Relaxed surfaces of Rb3VO4 (Pnma)

Miller indices refer to the conventional cell with roughly a = 11.9 Å, b = 8.6 Å, c = 6.4 Å. A slab's termination, or an adsorbate's site, needn't be the most stable one. Unless it was free, the lattice is the bulk crystal's, which may come from another functional.

A (011) slab (32 O, 24 Rb and 8 V atoms), relaxed in r2SCAN with the first 24 atoms held:
64
Lattice="10.728 0 0 0 11.8751 0 0 0 25.0406" pbc="T T F"
Rb 4.54 1.74 10.93
O 7.363 2.771 10.865
O 1.999 3.167 10.865
Rb 9.904 4.198 10.93
O 1.928 5.966 10.96
O 7.292 11.847 10.96
O 8.71 7.232 11.413
O 3.346 10.58 11.413
Rb 4.152 7.677 11.451
Rb 9.516 10.135 11.451
Rb 1.191 0.802 11.949
Rb 6.555 5.136 11.949
Rb 0.339 6.74 13.091
Rb 5.703 11.073 13.091
O 3.547 1.295 13.628
Rb 8.106 1.74 13.589
Rb 2.742 4.198 13.589
O 8.911 4.643 13.628
O 10.329 0.028 14.08
O 4.965 5.909 14.08
Rb 7.717 7.677 14.11
Rb 2.353 10.135 14.11
O 4.894 8.708 14.175
O 10.258 9.104 14.175
Rb 4.285 6.707 8.113
Rb 9.649 11.106 8.113
O 7.479 1.231 8.503
Rb 1.366 1.868 8.52
Rb 6.73 4.069 8.52
O 2.115 4.707 8.503
O 8.73 5.949 8.975
Rb 0.664 7.484 8.979
Rb 6.028 10.329 8.979
O 3.366 11.864 8.975
O 8.672 8.787 9.068
O 3.308 9.025 9.068
O 6.395 7.269 9.774
V 8.117 7.318 9.792
O 1.031 10.544 9.774
V 2.753 10.495 9.792
V 7.958 1.32 10.133
V 2.594 4.618 10.133
O 9.677 1.275 10.208
O 4.313 4.663 10.208
O 2.581 7.212 14.832
O 7.945 10.6 14.832
V 4.299 7.258 14.908
V 9.663 10.555 14.908
V 4.14 1.38 15.248
V 9.504 4.557 15.248
O 5.862 1.331 15.266
O 0.498 4.606 15.266
O 3.585 2.85 15.972
O 8.949 3.088 15.972
O 3.527 0.011 16.066
Rb 0.865 1.547 16.062
Rb 6.229 4.391 16.062
O 8.891 5.926 16.066
O 4.778 7.168 16.537
Rb 0.163 7.806 16.521
Rb 5.527 10.007 16.521
O 10.142 10.644 16.537
Rb 7.972 0.769 16.928
Rb 2.608 5.168 16.928

A (210) slab (48 O, 36 Rb and 12 V atoms), relaxed in r2SCAN with the first 32 atoms held:
96
Lattice="6.414 0 0 0 20.9003 0 0 0 29.435" pbc="T T F"
Rb 4.098 9.137 12.836
Rb 5.523 19.587 12.836
Rb 1.928 0.928 13.244
Rb 1.279 11.378 13.244
O 0.342 8.697 13.473
O 2.865 19.147 13.473
O 3.668 3.343 13.659
Rb 5.135 5.862 13.664
O 5.953 13.794 13.659
Rb 4.486 16.313 13.664
O 2.379 6.788 13.762
O 0.828 17.238 13.762
O 5.586 1.347 14.074
O 4.035 11.797 14.074
V 1.401 7.924 14.592
V 1.806 18.375 14.592
V 4.608 2.526 14.843
V 5.013 12.976 14.843
O 2.379 9.103 15.361
O 0.828 19.553 15.361
O 5.586 3.662 15.673
O 4.035 14.113 15.673
Rb 1.928 4.588 15.771
O 0.461 7.107 15.776
Rb 1.279 15.038 15.771
O 2.746 17.557 15.776
O 3.549 1.753 15.962
O 6.072 12.203 15.962
Rb 5.135 9.522 16.191
Rb 4.486 19.973 16.191
Rb 0.891 1.313 16.599
Rb 2.316 11.764 16.599
Rb 4.134 2.151 7.972
Rb 5.487 12.602 7.972
O 0.365 1.554 8.481
O 2.842 12.004 8.481
Rb 1.184 4.309 8.639
Rb 2.023 14.759 8.639
O 5.865 6.61 8.758
Rb 4.485 9.071 8.811
O 3.756 17.06 8.758
Rb 5.136 19.521 8.811
O 2.702 -0.002 9.097
O 0.505 10.448 9.097
O 3.969 4.556 9.261
O 5.652 15.006 9.261
V 1.392 0.92 9.716
V 1.815 11.37 9.716
V 4.922 5.826 9.935
V 4.699 16.276 9.935
O 2.04 2.24 10.591
O 1.167 12.691 10.591
O 3.931 6.996 10.718
O 5.69 17.446 10.718
Rb 1.189 7.999 10.77
O 2.756 10.403 10.788
Rb 2.018 18.449 10.77
O 0.451 20.853 10.788
O 6.007 5.12 11.084
O 3.614 15.57 11.084
Rb 5.068 2.432 11.322
Rb 4.553 12.882 11.322
Rb 2.257 4.765 11.823
Rb 0.95 15.215 11.823
Rb 5.464 5.685 17.612
Rb 4.157 16.135 17.612
Rb 1.861 8.018 18.113
Rb 1.346 18.468 18.113
O 2.8 5.33 18.351
O 0.407 15.78 18.351
O 5.963 0.047 18.647
O 3.658 10.497 18.647
Rb 4.396 2.451 18.665
O 0.724 3.455 18.717
Rb 5.225 12.901 18.665
O 2.483 13.905 18.717
O 5.247 8.21 18.844
O 4.374 18.66 18.844
V 1.715 4.624 19.5
V 1.492 15.074 19.5
V 4.599 9.53 19.719
V 5.022 19.98 19.719
O 0.762 5.895 20.174
O 2.445 16.345 20.174
O 3.712 0.002 20.338
O 5.909 10.452 20.338
Rb 1.278 1.379 20.624
Rb 1.929 11.829 20.624
O 2.658 3.84 20.677
O 0.549 14.291 20.677
Rb 4.391 6.141 20.796
Rb 5.23 16.591 20.796
O 3.572 8.896 20.954
O 6.049 19.347 20.954
Rb 0.927 8.299 21.463
Rb 2.28 18.749 21.463

A (010) slab (32 O, 24 Rb and 8 V atoms), relaxed in r2SCAN:
64
Lattice="6.414 0 0 0 11.8751 0 0 0 32.951" pbc="T T F"
Rb 5.288 4.118 8.156
Rb 4.333 10.056 8.156
O 5.477 1.045 8.61
O 4.144 6.983 8.61
V 4.535 1.267 10.008
O 3.708 2.783 9.958
V 5.086 7.204 10.008
O 5.913 8.72 9.958
Rb 2.366 5.223 10.143
O 6.161 5.856 10.145
Rb 0.841 11.161 10.143
O 3.46 11.794 10.145
O 5.558 1.278 11.394
O 4.063 7.216 11.394
Rb 5.156 4.13 12.135
Rb 4.465 10.067 12.135
Rb 1.946 1.778 12.229
Rb 1.261 7.716 12.229
O 2.428 4.628 12.954
O 0.779 10.565 12.954
O 2.848 0.028 14.308
Rb 5.512 0.805 14.292
O 0.474 3.166 14.324
V 1.414 4.606 14.339
O 0.359 5.966 14.308
Rb 4.109 6.742 14.292
O 2.733 9.104 14.324
V 1.793 10.543 14.339
O 2.358 4.651 15.766
O 0.849 10.588 15.766
Rb 1.919 1.727 16.403
Rb 1.288 7.665 16.403
Rb 5.126 4.21 16.548
Rb 4.495 10.148 16.548
O 5.565 1.287 17.185
O 4.056 7.224 17.185
V 4.621 1.332 18.612
O 3.681 2.771 18.627
O 6.055 5.909 18.643
V 5 7.269 18.612
O 5.94 8.709 18.627
O 3.566 11.847 18.643
Rb 2.305 5.133 18.659
Rb 0.902 11.07 18.659
O 5.635 1.31 19.997
O 3.986 7.247 19.997
Rb 5.153 4.159 20.722
Rb 4.468 10.097 20.722
Rb 1.949 1.808 20.816
Rb 1.258 7.745 20.816
O 2.351 4.659 21.557
O 0.856 10.597 21.557
O 2.954 0.081 22.806
Rb 5.573 0.714 22.808
O 0.253 6.019 22.806
Rb 4.048 6.652 22.808
V 1.328 4.671 22.943
V 1.879 10.608 22.943
O 0.501 3.155 22.993
O 2.706 9.092 22.993
O 2.27 4.892 24.341
O 0.937 10.83 24.341
Rb 2.081 1.819 24.795
Rb 1.126 7.757 24.795

A (310) slab (48 O, 36 Rb and 12 V atoms), relaxed in r2SCAN with the first 36 atoms held:
96
Lattice="6.414 0 0 0 28.4003 0 0 0 28.1442" pbc="T T F"
O 2.865 5.87 12.249
O 2.379 16.89 12.241
O 5.586 9.028 12.308
O 6.072 20.047 12.3
Rb 4.486 3.111 12.925
O 0.828 4.039 12.862
V 4.608 10.321 12.862
O 0.461 14.995 12.993
Rb 5.135 17.446 12.987
Rb 2.316 19.724 13.003
Rb 4.098 24.3 13.344
O 5.953 0.629 13.353
Rb 1.928 12.512 13.421
Rb 1.279 26.578 13.36
V 1.806 5.302 13.484
O 5.586 11.584 13.484
O 0.828 6.595 14.039
O 0.342 23.976 14.047
O 3.549 9.753 14.098
O 4.035 27.134 14.106
V 5.013 0.027 14.66
Rb 5.135 21.217 14.723
O 2.379 22.145 14.66
O 2.746 4.7 14.791
Rb 4.486 7.151 14.785
Rb 0.891 9.429 14.801
Rb 5.523 14.006 15.141
Rb 1.279 2.218 15.219
Rb 1.928 16.284 15.157
O 3.668 18.735 15.151
O 4.035 1.29 15.282
V 1.401 23.408 15.282
O 2.865 13.682 15.844
O 2.379 24.701 15.836
O 5.586 16.84 15.903
O 6.072 27.859 15.895
Rb 5.557 26.969 7.996
O 3.689 3.07 8.093
Rb 2.069 0.755 8.216
O 2.927 26.438 8.62
O 5.686 1.191 8.856
V 4.694 2.525 9.333
O 0.6 24.915 9.343
Rb 4.542 23.567 9.384
Rb 1.996 4.457 9.838
Rb 4.073 16.572 9.838
O 5.917 21.127 9.757
V 1.842 25.964 9.879
O 5.643 3.791 10.025
Rb 1.194 18.831 9.951
O 0.307 16.206 10.469
O 1.096 27.381 10.496
O 3.598 1.949 10.565
O 3.998 19.216 10.602
O 2.452 14.412 11.072
V 4.978 20.562 11.055
O 2.75 25.218 11.139
Rb 5.049 13.291 11.218
Rb 4.518 27.746 11.2
Rb 0.924 1.63 11.313
Rb 5.497 6.218 11.511
Rb 1.237 22.806 11.538
O 3.632 10.922 11.606
O 4.005 21.854 11.641
Rb 1.969 8.64 11.73
V 1.394 15.604 11.676
Rb 5.176 25.089 16.414
O 0.798 11.876 16.503
V 4.601 18.125 16.468
O 0.425 22.808 16.538
Rb 4.444 10.923 16.607
Rb 2.29 27.512 16.633
Rb 4.131 3.699 16.831
Rb 1.311 5.984 16.944
Rb 1.842 20.439 16.926
O 5.957 8.511 17.005
V 1.771 13.168 17.089
O 5.659 19.317 17.072
O 0.791 14.513 17.542
O 0.391 3.38 17.579
O 4.303 6.348 17.648
O 3.514 17.524 17.676
O 2.436 1.538 18.119
Rb 4.401 14.898 18.193
Rb 5.203 0.872 18.306
V 5.049 7.765 18.266
Rb 0.866 17.157 18.306
O 2.71 12.602 18.387
V 1.487 2.804 18.811
O 3.807 8.814 18.801
Rb 1.335 10.162 18.76
O 2.479 4.138 19.288
O 6.134 7.291 19.524
Rb 5.276 4.574 19.928
O 0.482 2.259 20.051
Rb 2.35 6.76 20.148
